Relaxed crystal structures

Na2CaSe2 (P-3m1), relaxed in r2SCAN+rVV10:
{"group": "P-3m1", "cell": {"a": 4.473, "c": 7.294}, "sites": [["Ca", "1a", 0, 0, 0], ["Na", "2d", "1/3", "2/3", 0.6301], ["Se", "2d", "1/3", "2/3", 0.2204]]}

Na2BaSe2 (P-3m1), relaxed in r2SCAN+rVV10:
{"group": "P-3m1", "cell": {"a": 4.723, "c": 7.706}, "sites": [["Ba", "1a", 0, 0, 0], ["Na", "2d", "1/3", "2/3", 0.6245], ["Se", "2d", "1/3", "2/3", 0.2437]]}

Mg2SeBr2 (P-3m1), relaxed in r2SCAN+rVV10:
{"group": "P-3m1", "cell": {"a": 3.842, "c": 9.415}, "sites": [["Mg", "2d", "1/3", "2/3", 0.1681], ["Se", "1a", 0, 0, 0], ["Br", "2d", "1/3", "2/3", 0.6736]]}

Na2BaSe2 (Cmc21), relaxed in r2SCAN+rVV10:
{"group": "Cmc2_1", "cell": {"a": 4.563, "b": 18.281, "c": 6.736}, "sites": [["Ba", "4a", 0, 0.3098, 0.52], ["Na", "4a", 0, 0.4796, 0.2313], ["Na", "4a", 0, 0.0935, 0.4452], ["Se", "4a", 0, 0.0622, 0.016], ["Se", "4a", 0, 0.3205, 0.0219]]}

Na2BaSe2 (Pnma), relaxed in r2SCAN+rVV10:
{"group": "Pnma", "cell": {"a": 10.928, "b": 4.44, "c": 11.799}, "sites": [["Ba", "4c", 0.2517, 0.25, 0.3068], ["Na", "4c", 0.0549, 0.25, 0.5898], ["Na", "4c", 0.0768, 0.25, 0.052], ["Se", "4c", 0.5008, 0.25, 0.6827], ["Se", "4c", 0.319, 0.25, 0.0071]]}
